Relaxed surfaces of Zr2PSe2 (R-3m)

Miller indices refer to the conventional cell with roughly a = 3.8 Å, c = 29.0 Å. A slab's termination, or an adsorbate's site, needn't be the most stable one. Unless it was free, the lattice is the bulk crystal's, which may come from another functional.

A (0001) slab (1 P, 2 Se and 2 Zr atoms), relaxed in RPBE:
5
Lattice="3.7 0 0 -1.85 3.2043 0 0 0 21.3177" pbc="T T F"
Se 0 0 7.446
Zr 1.85 1.068 9.11
P 0 2.136 10.659
Zr 0 0 12.208
Se 1.85 1.068 13.872

A (0001) slab with CO added as an adsorbate (1 C, 1 O, 3 P, 6 Se and 6 Zr atoms), relaxed in RPBE with the first 9 atoms held:
17
Lattice="0 6.4085 0 -5.55 3.2043 0 0 0 21.3177" pbc="T T F"
Se 0 0 6.196
Se -1.85 3.204 6.196
Se -3.7 6.409 6.196
Zr -1.85 1.068 7.86
Zr -3.7 4.272 7.86
Zr 0 4.272 7.86
P -3.7 2.136 9.409
P 0 2.136 9.409
P -1.85 5.34 9.409
Zr 0 0 10.959
Zr -1.849 3.204 10.959
Zr -3.701 6.409 10.958
Se -1.85 1.068 12.622
Se -3.7 4.272 12.622
Se 0 4.272 12.623
O -0.146 2.336 16.691
C -5.4 4.458 16.891

A (0001) slab (1 P, 2 Se and 2 Zr atoms), relaxed in RPBE:
5
Lattice="3.738 0 0 -1.869 3.2372 0 0 0 21.2925" pbc="T T F"
Se 0 0 7.461
Zr 1.869 1.079 9.107
P 0 2.158 10.646
Zr 0 0 12.185
Se 1.869 1.079 13.831

A (0001) slab with CO added as an adsorbate (1 C, 1 O, 3 P, 6 Se and 6 Zr atoms), relaxed in RPBE with the first 9 atoms held:
17
Lattice="0 6.4744 0 -5.607 3.2372 0 0 0 21.2925" pbc="T T F"
Se 0 0 6.211
Se -1.869 3.237 6.211
Se -3.738 6.474 6.211
Zr -1.869 1.079 7.857
Zr -3.738 4.316 7.857
Zr 0 4.316 7.857
P -3.738 2.158 9.396
P 0 2.158 9.396
P -1.869 5.395 9.396
Zr 0 0.001 10.934
Zr -1.868 3.237 10.935
Zr -3.739 6.474 10.934
Se -1.869 1.079 12.581
Se -3.738 4.316 12.582
Se 0 4.317 12.581
O -0.101 1.81 16.748
C -5.459 3.937 16.803
